Relaxed structures from a DFT study of Hf on Mo's site beside a vacancy of Se in free-standing monolayer 2H-MoSe2

They can include metastable forms and reference structures, such as a clean host or a free molecule. Learned potentials proposed many of the starting structures, and made any amorphous part.

A slab (HfMo35Se71, charge -1, net moment 3 μB), relaxed in HSE06:
107
Lattice="19.6876 0 0 -9.8438 17.05 0 0 0 19" pbc="T T F"
Se 3.358 1.886 7.808
Se 16.334 1.864 7.805
Se -0.002 1.998 7.816
Se 1.669 4.804 7.806
Se -1.666 4.855 7.768
Se -8.118 16.024 7.78
Se 8.125 16.046 7.83
Se 6.591 1.893 7.899
Se 9.842 1.893 7.916
Se 13.095 1.892 7.892
Se 4.937 4.747 7.899
Se 8.208 4.74 7.918
Se 11.475 4.74 7.916
Se 14.748 4.75 7.886
Se -3.294 7.615 7.893
Se 0.005 7.611 7.888
Se 3.293 7.606 7.894
Se 6.567 7.584 7.922
Se 9.842 7.581 7.929
Se 13.118 7.588 7.918
Se -4.917 10.422 7.92
Se -1.638 10.431 7.911
Se 1.641 10.43 7.913
Se 4.919 10.418 7.921
Se 8.201 10.415 7.929
Se 11.486 10.416 7.929
Se -6.544 13.233 7.912
Se 3.269 13.248 7.915
Se 6.549 13.234 7.912
Se 9.849 13.247 7.917
Se -3.269 13.254 7.915
Se 0.001 13.258 7.918
Se -4.882 16.087 7.893
Se -1.627 16.094 7.909
Se 1.624 16.093 7.91
Se 4.863 16.07 7.881
Mo 17.953 2.961 9.35
Mo 1.74 2.876 9.392
Mo 3.314 0.018 9.504
Mo 13.108 -0.002 9.549
Mo 4.929 2.83 9.527
Mo 14.76 2.835 9.513
Mo -3.278 5.703 9.513
Mo -0.003 5.682 9.49
Mo 3.275 5.706 9.522
Mo -1.641 8.533 9.549
Mo -8.184 14.179 9.549
Mo 8.192 14.182 9.549
Hf -9.762 17.034 9.45
Mo 6.498 17.026 9.504
Mo 8.207 2.843 9.565
Mo 11.483 2.84 9.561
Mo 6.566 5.685 9.562
Mo 9.843 5.684 9.573
Mo 13.125 5.686 9.556
Mo -4.921 8.529 9.566
Mo 1.647 8.532 9.551
Mo 4.918 8.526 9.569
Mo 8.202 8.524 9.579
Mo 11.485 8.523 9.577
Mo -6.551 11.357 9.574
Mo -3.274 11.365 9.57
Mo 0.001 11.366 9.568
Mo 3.277 11.363 9.571
Mo 6.551 11.357 9.575
Mo 9.844 11.364 9.575
Mo -4.909 14.201 9.557
Mo -1.635 14.206 9.567
Mo 1.637 14.204 9.568
Mo 4.906 14.201 9.558
Mo -3.259 17.048 9.551
Mo -0.001 17.047 9.565
Se 3.226 1.895 11.149
Se 16.482 1.896 11.11
Se -1.619 4.697 11.133
Se 1.622 4.678 11.125
Se 6.551 1.895 11.2
Se 9.845 1.894 11.215
Se 13.145 1.899 11.194
Se 4.899 4.728 11.178
Se 8.197 4.734 11.218
Se 11.492 4.734 11.213
Se 14.789 4.726 11.171
Se 0.003 7.55 11.174
Se -3.271 7.565 11.196
Se 3.27 7.564 11.205
Se 6.555 7.571 11.22
Se 9.843 7.575 11.227
Se 13.132 7.571 11.217
Se -4.912 10.415 11.223
Se -1.636 10.41 11.216
Se 1.637 10.41 11.216
Se 4.913 10.413 11.225
Se 8.2 10.421 11.226
Se 11.488 10.42 11.226
Se -6.552 13.26 11.212
Se -3.278 13.263 11.217
Se 0 13.258 11.22
Se 3.278 13.259 11.219
Se 6.558 13.261 11.212
Se 9.85 13.277 11.203
Se -8.145 16.111 11.232
Se -4.922 16.118 11.182
Se -1.64 16.103 11.215
Se 1.639 16.104 11.213
Se 4.903 16.105 11.194
Se 8.161 16.126 11.183

A slab (HfMo35Se71, charge -2), relaxed in r2SCAN+rVV10:
107
Lattice="19.822 0 0 -9.911 17.1663 0 0 0 19" pbc="T T F"
Se -0.001 1.985 7.7
Se 3.298 1.923 7.901
Se 16.523 1.923 7.901
Se -1.671 4.788 7.866
Se 1.671 4.787 7.865
Se 0 7.657 7.924
Se -8.213 16.166 7.868
Se -4.935 16.208 7.947
Se 4.935 16.208 7.948
Se 8.212 16.166 7.869
Se 6.606 1.912 7.967
Se 9.911 1.911 7.986
Se 13.215 1.912 7.968
Se 4.959 4.773 7.957
Se 8.259 4.768 7.988
Se 11.562 4.768 7.988
Se 14.863 4.773 7.958
Se -3.309 7.637 7.952
Se 3.308 7.636 7.952
Se 6.608 7.631 7.983
Se 9.911 7.629 7.993
Se 13.214 7.63 7.983
Se -4.951 10.487 7.975
Se -1.653 10.501 7.96
Se 1.652 10.501 7.96
Se 4.95 10.486 7.975
Se 8.256 10.488 7.985
Se 11.565 10.488 7.985
Se -6.593 13.333 7.962
Se 6.593 13.333 7.962
Se 9.911 13.347 7.972
Se -3.297 13.35 7.968
Se 0 13.355 7.969
Se 3.297 13.35 7.969
Se -1.645 16.213 7.971
Se 1.645 16.214 7.971
Hf 0 0.103 9.507
Mo -1.564 2.881 9.463
Mo 1.563 2.88 9.462
Mo 0 5.712 9.532
Mo 3.312 0.019 9.563
Mo 6.609 -0.001 9.618
Mo 13.212 -0.001 9.619
Mo 16.51 0.019 9.564
Mo 4.927 2.866 9.597
Mo 8.25 2.859 9.638
Mo 11.572 2.859 9.638
Mo 14.894 2.865 9.598
Mo -3.285 5.718 9.591
Mo 3.286 5.717 9.59
Mo 6.597 5.721 9.633
Mo 9.911 5.72 9.646
Mo 13.225 5.721 9.633
Mo -4.943 8.579 9.63
Mo -1.649 8.583 9.602
Mo 1.649 8.583 9.602
Mo 4.943 8.578 9.629
Mo 8.255 8.582 9.644
Mo 11.567 8.583 9.644
Mo -6.593 11.44 9.633
Mo -3.297 11.444 9.626
Mo 0 11.444 9.62
Mo 3.297 11.443 9.627
Mo 6.593 11.44 9.634
Mo 9.911 11.446 9.635
Mo -8.24 14.288 9.606
Mo -4.95 14.305 9.617
Mo -1.649 14.305 9.627
Mo 1.649 14.305 9.627
Mo 4.949 14.305 9.618
Mo 8.24 14.288 9.606
Mo 0 17.164 9.634
Se 3.157 1.924 11.186
Se 16.665 1.925 11.187
Se -1.581 4.694 11.201
Se 1.581 4.693 11.201
Se 0 7.591 11.231
Se 6.564 1.907 11.274
Se 9.911 1.906 11.291
Se 13.257 1.908 11.274
Se 4.918 4.757 11.265
Se 8.246 4.764 11.294
Se 11.575 4.765 11.295
Se 14.904 4.758 11.265
Se -3.278 7.606 11.267
Se 3.277 7.605 11.266
Se 6.592 7.626 11.292
Se 9.911 7.631 11.3
Se 13.229 7.626 11.292
Se -4.942 10.486 11.288
Se -1.646 10.479 11.273
Se 1.645 10.478 11.274
Se 4.942 10.485 11.288
Se 8.254 10.499 11.293
Se 11.567 10.499 11.292
Se 0 13.348 11.282
Se -6.604 13.36 11.279
Se -3.305 13.356 11.281
Se 3.305 13.355 11.281
Se 6.603 13.36 11.279
Se 9.911 13.378 11.266
Se -8.248 16.247 11.257
Se -4.979 16.235 11.254
Se -1.66 16.214 11.284
Se 1.659 16.214 11.284
Se 4.979 16.235 11.254
Se 8.249 16.246 11.258

A slab (HfMo35Se71, charge -2), relaxed in HSE06:
107
Lattice="19.6876 0 0 -9.8438 17.05 0 0 0 19" pbc="T T F"
Se 0 1.982 7.705
Se 3.276 1.912 7.91
Se 16.411 1.912 7.91
Se -1.662 4.758 7.871
Se 1.662 4.758 7.871
Se 0 7.608 7.929
Se 8.148 16.05 7.871
Se -8.148 16.05 7.871
Se 6.563 1.9 7.976
Se 9.844 1.899 7.995
Se 13.124 1.9 7.976
Se 4.927 4.743 7.966
Se 8.204 4.737 7.997
Se 11.483 4.737 7.997
Se 14.76 4.743 7.966
Se -3.287 7.585 7.96
Se 3.287 7.586 7.96
Se 6.564 7.579 7.991
Se 9.844 7.576 8.002
Se 13.124 7.579 7.991
Se -4.916 10.415 7.983
Se -1.641 10.431 7.967
Se 1.641 10.431 7.967
Se 4.916 10.415 7.983
Se 8.201 10.415 7.993
Se 11.487 10.415 7.993
Se -6.546 13.24 7.969
Se 6.546 13.24 7.969
Se -3.274 13.26 7.976
Se 0 13.266 7.977
Se 3.274 13.26 7.976
Se 9.844 13.255 7.98
Se -4.899 16.099 7.955
Se -1.633 16.105 7.979
Se 1.633 16.104 7.979
Se 4.899 16.099 7.955
Hf 0 0.099 9.51
Mo -1.555 2.869 9.461
Mo 1.554 2.869 9.461
Mo 0 5.676 9.529
Mo 3.294 0.021 9.565
Mo 6.566 0 9.619
Mo 9.844 -0.001 9.635
Mo 13.121 0 9.619
Mo 16.393 0.021 9.564
Mo 4.895 2.849 9.598
Mo 8.194 2.841 9.64
Mo 11.493 2.841 9.64
Mo 14.792 2.848 9.598
Mo -3.264 5.68 9.591
Mo 3.264 5.68 9.591
Mo 6.553 5.683 9.635
Mo 9.844 5.682 9.649
Mo 13.134 5.683 9.635
Mo -4.91 8.52 9.63
Mo -1.638 8.526 9.602
Mo 1.638 8.526 9.602
Mo 4.91 8.52 9.63
Mo 8.199 8.524 9.645
Mo 11.489 8.524 9.645
Mo -6.548 11.36 9.634
Mo -3.274 11.366 9.627
Mo 0 11.367 9.621
Mo 3.274 11.366 9.627
Mo 6.548 11.36 9.634
Mo 9.844 11.365 9.635
Mo -8.182 14.186 9.606
Mo -4.915 14.208 9.618
Mo -1.638 14.209 9.628
Mo 1.638 14.209 9.628
Mo 4.915 14.208 9.618
Mo 8.182 14.186 9.606
Se 3.135 1.914 11.178
Se 16.552 1.914 11.178
Se -1.568 4.666 11.194
Se 1.568 4.666 11.194
Se 0 7.54 11.223
Se -4.944 16.125 11.247
Se 4.944 16.125 11.247
Se 6.52 1.896 11.268
Se 9.844 1.894 11.285
Se 13.167 1.896 11.268
Se 4.885 4.727 11.259
Se 8.19 4.733 11.29
Se 11.497 4.733 11.29
Se 14.803 4.726 11.259
Se -3.254 7.554 11.259
Se 3.254 7.554 11.26
Se 6.547 7.575 11.286
Se 9.844 7.579 11.295
Se 13.14 7.575 11.286
Se -4.908 10.414 11.281
Se -1.634 10.408 11.266
Se 1.634 10.408 11.266
Se 4.908 10.414 11.281
Se 8.198 10.427 11.286
Se 11.489 10.427 11.286
Se -6.558 13.268 11.272
Se -3.283 13.265 11.274
Se 0 13.258 11.275
Se 3.282 13.265 11.274
Se 6.557 13.268 11.272
Se 9.844 13.286 11.257
Se -8.182 16.127 11.257
Se -1.648 16.105 11.278
Se 1.648 16.105 11.278
Se 8.182 16.127 11.257

A slab (HfMo35Se71, charge +2), relaxed in HSE06:
107
Lattice="19.6876 0 0 -9.8438 17.05 0 0 0 19" pbc="T T F"
Se 3.361 1.926 7.802
Se 16.326 1.925 7.802
Se -1.707 4.799 7.794
Se 1.707 4.798 7.796
Se -6.49 13.198 7.844
Se 6.491 13.198 7.843
Se -8.083 15.979 7.783
Se 8.082 15.979 7.777
Se 6.596 1.912 7.878
Se 9.844 1.909 7.896
Se 13.093 1.913 7.877
Se 4.952 4.764 7.89
Se 8.215 4.752 7.901
Se 11.473 4.751 7.9
Se 14.736 4.765 7.889
Se -3.298 7.602 7.879
Se 0 7.58 7.88
Se 3.299 7.602 7.881
Se 6.57 7.586 7.898
Se 9.844 7.586 7.917
Se 13.119 7.586 7.898
Se -4.914 10.41 7.905
Se -1.634 10.418 7.883
Se 1.636 10.417 7.882
Se 4.915 10.409 7.903
Se 8.207 10.416 7.907
Se 11.485 10.414 7.903
Se -3.257 13.253 7.887
Se 0.001 13.259 7.888
Se 3.26 13.254 7.888
Se 9.842 13.275 7.908
Se -4.865 16.103 7.865
Se -1.619 16.106 7.878
Se 1.62 16.106 7.877
Se 4.866 16.104 7.862
Se 0 1.969 8.004
Mo 1.739 2.936 9.407
Mo 17.949 2.937 9.406
Hf 9.837 16.919 9.409
Mo 3.319 0.044 9.466
Mo 6.595 0.009 9.527
Mo 9.845 0.007 9.542
Mo 13.095 0.01 9.526
Mo 16.368 0.042 9.465
Mo 4.94 2.853 9.519
Mo 8.207 2.856 9.549
Mo 11.48 2.855 9.549
Mo 14.748 2.854 9.518
Mo 0 5.631 9.484
Mo -3.282 5.71 9.529
Mo 3.282 5.71 9.53
Mo -1.65 8.523 9.533
Mo 1.65 8.523 9.533
Mo -3.262 11.361 9.545
Mo 0.002 11.36 9.541
Mo 3.264 11.36 9.545
Mo -8.072 14.119 9.518
Mo 8.074 14.116 9.518
Mo -4.912 14.2 9.527
Mo -1.632 14.217 9.539
Mo 1.633 14.217 9.539
Mo 4.917 14.205 9.527
Mo 6.577 5.701 9.554
Mo 9.845 5.69 9.562
Mo 13.11 5.701 9.553
Mo 4.927 8.52 9.554
Mo 8.191 8.532 9.563
Mo 11.496 8.533 9.563
Mo 14.763 8.519 9.553
Mo -6.56 11.369 9.551
Mo 6.557 11.37 9.551
Mo 9.849 11.382 9.553
Se 3.241 1.916 11.131
Se 16.448 1.916 11.129
Se -1.635 4.709 11.145
Se 1.635 4.709 11.146
Se -4.914 16.134 11.149
Se 6.564 1.901 11.188
Se 9.844 1.901 11.2
Se 13.125 1.902 11.187
Se 4.923 4.743 11.181
Se 8.206 4.741 11.212
Se 11.483 4.741 11.212
Se 14.765 4.743 11.179
Se 0 7.532 11.153
Se -3.276 7.58 11.2
Se 3.277 7.58 11.2
Se 6.559 7.581 11.22
Se 9.844 7.585 11.212
Se 13.13 7.581 11.219
Se -4.908 10.417 11.198
Se -1.629 10.408 11.198
Se 1.631 10.408 11.199
Se 4.909 10.417 11.2
Se 8.205 10.43 11.207
Se 11.486 10.428 11.211
Se -6.501 13.237 11.223
Se 6.502 13.237 11.223
Se -3.267 13.267 11.189
Se 0.001 13.261 11.191
Se 3.27 13.268 11.187
Se 9.841 13.313 11.15
Se -8.124 16.07 11.154
Se -1.633 16.109 11.195
Se 1.636 16.109 11.195
Se 4.915 16.136 11.15
Se 8.124 16.071 11.161

A slab (HfMo35Se71, charge +2, net moment 4 μB), relaxed in HSE06:
107
Lattice="19.6876 0 0 -9.8438 17.05 0 0 0 19" pbc="T T F"
Se 3.316 1.904 7.834
Se 16.372 1.904 7.834
Se 0 2.026 7.809
Se -1.687 4.81 7.774
Se 1.687 4.81 7.774
Se -8.099 16.024 7.808
Se 8.099 16.024 7.808
Se 6.581 1.909 7.896
Se 9.844 1.905 7.907
Se 13.106 1.909 7.896
Se 8.211 4.744 7.915
Se 11.477 4.744 7.915
Se 4.941 4.754 7.888
Se 14.747 4.754 7.888
Se -3.299 7.597 7.89
Se 0 7.601 7.877
Se 3.299 7.597 7.89
Se 6.571 7.581 7.908
Se 9.844 7.577 7.92
Se 13.116 7.581 7.908
Se -4.918 10.409 7.907
Se -1.64 10.426 7.894
Se 1.64 10.426 7.894
Se 4.918 10.41 7.907
Se 8.202 10.405 7.912
Se 11.486 10.405 7.912
Se -6.521 13.213 7.874
Se 6.52 13.213 7.874
Se 9.844 13.247 7.91
Se -3.267 13.254 7.904
Se 0 13.262 7.9
Se 3.267 13.254 7.904
Se -4.86 16.088 7.867
Se -1.624 16.106 7.901
Se 1.624 16.106 7.901
Se 4.86 16.088 7.867
Mo -1.666 2.984 9.408
Mo 1.666 2.984 9.408
Hf 9.844 17.041 9.424
Mo 3.355 -0.002 9.498
Mo 6.573 0.006 9.544
Mo 13.114 0.005 9.544
Mo 16.333 -0.001 9.498
Mo 4.915 2.855 9.528
Mo 14.773 2.855 9.528
Mo 0 5.646 9.477
Mo -3.273 5.686 9.528
Mo 3.273 5.686 9.528
Mo -1.646 8.526 9.537
Mo 1.646 8.526 9.537
Mo -8.128 14.147 9.533
Mo 8.128 14.147 9.533
Mo -4.919 14.209 9.544
Mo 4.919 14.209 9.544
Mo 9.844 0.012 9.56
Mo 8.206 2.846 9.563
Mo 11.481 2.846 9.563
Mo 6.561 5.69 9.561
Mo 9.844 5.688 9.572
Mo 13.126 5.69 9.561
Mo 4.927 8.52 9.56
Mo 8.199 8.522 9.571
Mo 11.488 8.522 9.571
Mo 14.761 8.52 9.559
Mo -6.555 11.358 9.56
Mo -3.276 11.36 9.556
Mo 0 11.365 9.552
Mo 3.276 11.36 9.556
Mo 6.554 11.358 9.561
Mo 9.844 11.356 9.561
Mo -1.633 14.212 9.555
Mo 1.633 14.212 9.555
Se 3.194 1.909 11.116
Se 16.493 1.909 11.117
Se 6.545 1.905 11.197
Se 9.844 1.901 11.219
Se 13.142 1.905 11.197
Se -1.609 4.719 11.167
Se 1.609 4.719 11.167
Se 4.907 4.738 11.192
Se 8.199 4.739 11.219
Se 11.488 4.739 11.219
Se 14.78 4.738 11.192
Se 0 7.543 11.158
Se -3.273 7.571 11.195
Se 3.273 7.571 11.195
Se 6.558 7.576 11.223
Se 9.844 7.579 11.226
Se 13.129 7.576 11.223
Se -4.913 10.411 11.213
Se -1.635 10.409 11.204
Se 1.635 10.409 11.204
Se 4.913 10.411 11.213
Se 8.201 10.418 11.219
Se 11.486 10.418 11.219
Se -6.533 13.242 11.219
Se 6.533 13.242 11.22
Se -3.276 13.262 11.202
Se 0 13.258 11.209
Se 3.276 13.262 11.202
Se 9.844 13.278 11.174
Se -8.141 16.098 11.17
Se -4.901 16.113 11.193
Se -1.638 16.109 11.207
Se 1.637 16.109 11.208
Se 4.901 16.113 11.193
Se 8.14 16.098 11.17

A slab (HfMo35Se71, charge +2, net moment 4 μB), relaxed in rev-vdW-DF2:
107
Lattice="19.8217 0 0 -9.9108 17.1661 0 0 0 19" pbc="T T F"
Se 3.331 1.922 7.796
Se 16.49 1.922 7.799
Se -0.001 2.024 7.758
Se -1.693 4.826 7.763
Se 1.692 4.827 7.761
Se 0 7.648 7.847
Se -8.185 16.151 7.796
Se -4.909 16.204 7.846
Se 4.91 16.205 7.848
Se 8.184 16.151 7.797
Se 6.621 1.92 7.862
Se 9.912 1.917 7.876
Se 13.202 1.92 7.865
Se 4.968 4.781 7.863
Se 8.265 4.776 7.884
Se 11.558 4.776 7.885
Se 14.854 4.78 7.865
Se -3.319 7.643 7.86
Se 3.319 7.644 7.858
Se 6.614 7.633 7.879
Se 9.911 7.631 7.889
Se 13.208 7.632 7.88
Se -4.952 10.482 7.878
Se -1.652 10.494 7.866
Se 1.652 10.495 7.866
Se 4.952 10.483 7.877
Se 8.26 10.483 7.885
Se 11.562 10.482 7.885
Se -6.577 13.313 7.859
Se -3.293 13.344 7.871
Se 3.293 13.345 7.872
Se 6.577 13.314 7.86
Se 9.911 13.346 7.876
Se 0 13.351 7.869
Se -1.638 16.214 7.869
Se 1.639 16.215 7.87
Hf 0 0.035 9.442
Mo -1.666 2.953 9.404
Mo 1.666 2.953 9.402
Mo 3.344 0.015 9.489
Mo 6.619 0.011 9.536
Mo 13.203 0.011 9.538
Mo 16.478 0.015 9.491
Mo 4.943 2.861 9.523
Mo 14.879 2.861 9.526
Mo -3.293 5.728 9.525
Mo 0 5.686 9.471
Mo 3.293 5.728 9.523
Mo -1.657 8.579 9.532
Mo 1.657 8.579 9.531
Mo 0 11.442 9.545
Mo -8.213 14.265 9.532
Mo -4.949 14.306 9.538
Mo -1.647 14.306 9.547
Mo 1.647 14.306 9.547
Mo 4.949 14.306 9.54
Mo 8.213 14.265 9.533
Mo 9.911 0.01 9.551
Mo 8.259 2.864 9.553
Mo 11.563 2.864 9.555
Mo 6.605 5.728 9.554
Mo 9.911 5.727 9.564
Mo 13.216 5.728 9.556
Mo 4.956 8.578 9.552
Mo 8.256 8.581 9.564
Mo 11.565 8.581 9.565
Mo 14.866 8.578 9.554
Mo -6.6 11.432 9.555
Mo -3.299 11.439 9.55
Mo 3.299 11.439 9.55
Mo 6.6 11.432 9.556
Mo 9.911 11.448 9.557
Se 3.205 1.927 11.141
Se 16.617 1.927 11.145
Se 6.587 1.914 11.214
Se 9.91 1.912 11.233
Se 13.234 1.914 11.217
Se -1.615 4.73 11.169
Se 1.616 4.729 11.167
Se 4.938 4.765 11.204
Se 8.254 4.769 11.233
Se 11.567 4.769 11.235
Se 14.884 4.766 11.207
Se -3.293 7.62 11.217
Se 0 7.591 11.178
Se 3.293 7.619 11.215
Se 6.601 7.627 11.237
Se 9.911 7.631 11.242
Se 13.22 7.628 11.239
Se -4.945 10.484 11.231
Se -1.646 10.478 11.22
Se 1.646 10.478 11.219
Se 4.945 10.483 11.231
Se 8.258 10.492 11.236
Se 11.564 10.492 11.236
Se -6.585 13.341 11.227
Se 0 13.348 11.224
Se 6.585 13.34 11.228
Se -3.3 13.353 11.221
Se 3.299 13.353 11.222
Se 9.911 13.373 11.206
Se -8.213 16.223 11.189
Se -4.949 16.232 11.198
Se -1.651 16.217 11.221
Se 1.651 16.217 11.222
Se 4.949 16.231 11.201
Se 8.214 16.222 11.19

A slab (HfMo35Se71, charge +1, net moment 1 μB), relaxed in rev-vdW-DF2:
107
Lattice="19.8217 0 0 -9.9108 17.1661 0 0 0 19" pbc="T T F"
Se 0.001 2.02 7.732
Se 3.33 1.928 7.825
Se 16.493 1.928 7.825
Se -1.688 4.821 7.793
Se 1.689 4.821 7.793
Se -8.188 16.145 7.805
Se 8.19 16.146 7.806
Se 6.622 1.919 7.888
Se 9.911 1.916 7.91
Se 13.201 1.919 7.888
Se 4.969 4.778 7.894
Se 8.263 4.776 7.915
Se 11.56 4.776 7.915
Se 14.853 4.778 7.895
Se -3.315 7.643 7.89
Se 0 7.65 7.873
Se 3.316 7.643 7.89
Se 6.613 7.632 7.911
Se 9.911 7.629 7.924
Se 13.209 7.632 7.911
Se -4.952 10.481 7.909
Se -1.652 10.496 7.894
Se 1.653 10.496 7.894
Se 4.953 10.481 7.91
Se 8.259 10.481 7.914
Se 11.563 10.481 7.915
Se -6.577 13.313 7.882
Se -3.292 13.346 7.898
Se 3.294 13.346 7.898
Se 6.578 13.314 7.881
Se 9.912 13.343 7.901
Se 0.001 13.351 7.898
Se -4.912 16.204 7.867
Se -1.639 16.214 7.894
Se 1.64 16.215 7.895
Se 4.914 16.204 7.867
Hf 0.002 0.066 9.433
Mo -1.636 2.934 9.418
Mo 1.636 2.934 9.418
Mo 3.335 0.015 9.501
Mo 16.488 0.016 9.501
Mo 4.948 2.86 9.548
Mo 14.875 2.86 9.547
Mo 0 5.69 9.496
Mo 6.617 0.008 9.56
Mo 9.911 0.003 9.576
Mo 13.206 0.008 9.559
Mo 8.255 2.864 9.582
Mo 11.568 2.865 9.582
Mo -3.289 5.727 9.553
Mo 3.291 5.726 9.552
Mo 6.605 5.728 9.585
Mo 9.911 5.721 9.594
Mo 13.217 5.729 9.584
Mo -1.655 8.582 9.559
Mo 1.656 8.582 9.559
Mo 4.955 8.574 9.583
Mo 8.255 8.583 9.594
Mo 11.568 8.582 9.594
Mo 14.868 8.575 9.583
Mo -6.601 11.437 9.583
Mo -3.298 11.442 9.577
Mo 0.001 11.441 9.571
Mo 3.298 11.442 9.577
Mo 6.602 11.437 9.583
Mo 9.911 11.447 9.583
Mo -8.211 14.266 9.552
Mo -4.951 14.306 9.562
Mo -1.647 14.309 9.572
Mo 1.649 14.308 9.572
Mo 4.952 14.306 9.561
Mo 8.212 14.266 9.552
Se 3.186 1.93 11.157
Se 6.584 1.909 11.241
Se 13.239 1.909 11.241
Se 16.636 1.93 11.157
Se -1.608 4.72 11.187
Se 1.609 4.721 11.187
Se 4.935 4.759 11.232
Se 14.888 4.759 11.232
Se -3.288 7.616 11.243
Se 0.001 7.588 11.203
Se 3.289 7.616 11.243
Se -1.646 10.48 11.245
Se 1.647 10.48 11.245
Se -3.301 13.357 11.244
Se 0.001 13.35 11.246
Se 3.303 13.358 11.244
Se 9.912 13.379 11.227
Se -8.228 16.236 11.199
Se -4.961 16.237 11.215
Se -1.655 16.218 11.246
Se 1.656 16.218 11.245
Se 4.963 16.237 11.215
Se 8.23 16.236 11.198
Se 9.911 1.909 11.254
Se 8.252 4.767 11.262
Se 11.57 4.767 11.262
Se 6.6 7.627 11.267
Se 9.911 7.629 11.268
Se 13.223 7.627 11.267
Se -4.945 10.485 11.255
Se 4.946 10.485 11.255
Se 8.258 10.495 11.262
Se 11.564 10.495 11.262
Se -6.588 13.348 11.252
Se 6.589 13.348 11.252

A slab (HfMo35Se71, net moment 2 μB), relaxed in rev-vdW-DF2:
107
Lattice="19.8217 0 0 -9.9108 17.1661 0 0 0 19" pbc="T T F"
Se 0 2.002 7.729
Se 3.333 1.928 7.827
Se 16.489 1.928 7.827
Se -1.689 4.805 7.804
Se 1.689 4.805 7.804
Se -8.197 16.149 7.83
Se 8.198 16.149 7.83
Se 6.619 1.916 7.9
Se 9.911 1.915 7.92
Se 13.202 1.917 7.9
Se 4.969 4.779 7.899
Se 8.263 4.775 7.922
Se 11.558 4.775 7.922
Se 14.852 4.779 7.898
Se -3.314 7.641 7.893
Se 0 7.646 7.875
Se 3.314 7.64 7.893
Se 6.612 7.632 7.919
Se 9.911 7.631 7.932
Se 13.209 7.632 7.918
Se -4.952 10.483 7.917
Se -1.652 10.495 7.899
Se 1.652 10.495 7.899
Se 4.952 10.483 7.917
Se 8.26 10.486 7.922
Se 11.562 10.486 7.922
Se -6.573 13.315 7.887
Se -3.292 13.347 7.906
Se 3.292 13.347 7.905
Se 6.573 13.315 7.886
Se 0 13.352 7.906
Se 9.911 13.356 7.925
Se -4.919 16.208 7.883
Se -1.639 16.214 7.902
Se 1.639 16.214 7.902
Se 4.919 16.208 7.883
Mo -1.632 2.903 9.42
Mo 1.632 2.903 9.421
Mo 3.325 0.03 9.511
Mo 16.496 0.03 9.511
Hf -0.001 0.08 9.474
Mo 0 5.69 9.497
Mo 6.621 0.003 9.569
Mo 9.911 0 9.584
Mo 13.2 0.003 9.568
Mo 4.944 2.866 9.554
Mo 8.254 2.866 9.59
Mo 11.567 2.866 9.59
Mo 14.877 2.866 9.554
Mo -3.292 5.727 9.554
Mo 3.292 5.727 9.554
Mo 6.606 5.727 9.589
Mo 9.911 5.722 9.6
Mo 13.216 5.727 9.588
Mo -4.952 8.576 9.587
Mo -1.654 8.579 9.561
Mo 1.654 8.579 9.561
Mo 4.951 8.576 9.587
Mo 8.254 8.585 9.6
Mo 11.568 8.585 9.6
Mo -6.601 11.44 9.589
Mo -3.295 11.441 9.582
Mo 0 11.44 9.576
Mo 3.295 11.441 9.582
Mo 6.601 11.44 9.589
Mo 9.911 11.446 9.593
Mo -8.189 14.27 9.565
Mo -4.95 14.302 9.57
Mo -1.648 14.308 9.579
Mo 1.648 14.308 9.579
Mo 4.95 14.302 9.57
Mo 8.189 14.27 9.565
Se 3.193 1.931 11.169
Se 6.581 1.91 11.245
Se 13.241 1.91 11.244
Se 16.628 1.931 11.169
Se -1.608 4.707 11.177
Se 1.608 4.708 11.178
Se 4.933 4.763 11.237
Se 14.888 4.763 11.236
Se -3.286 7.613 11.244
Se 0 7.583 11.205
Se 3.286 7.613 11.245
Se -1.645 10.477 11.248
Se 1.645 10.477 11.248
Se -3.3 13.356 11.25
Se 3.3 13.356 11.25
Se 9.911 13.386 11.225
Se -8.224 16.23 11.216
Se -4.966 16.239 11.218
Se 4.966 16.239 11.218
Se 8.224 16.23 11.216
Se 9.911 1.909 11.259
Se 8.252 4.767 11.267
Se 11.57 4.767 11.267
Se 6.598 7.627 11.268
Se 9.911 7.631 11.271
Se 13.224 7.627 11.268
Se -4.944 10.484 11.258
Se 4.944 10.484 11.258
Se 8.257 10.497 11.269
Se 11.565 10.497 11.269
Se -6.579 13.344 11.265
Se 0 13.348 11.25
Se 6.579 13.345 11.265
Se -1.654 16.215 11.254
Se 1.654 16.215 11.254
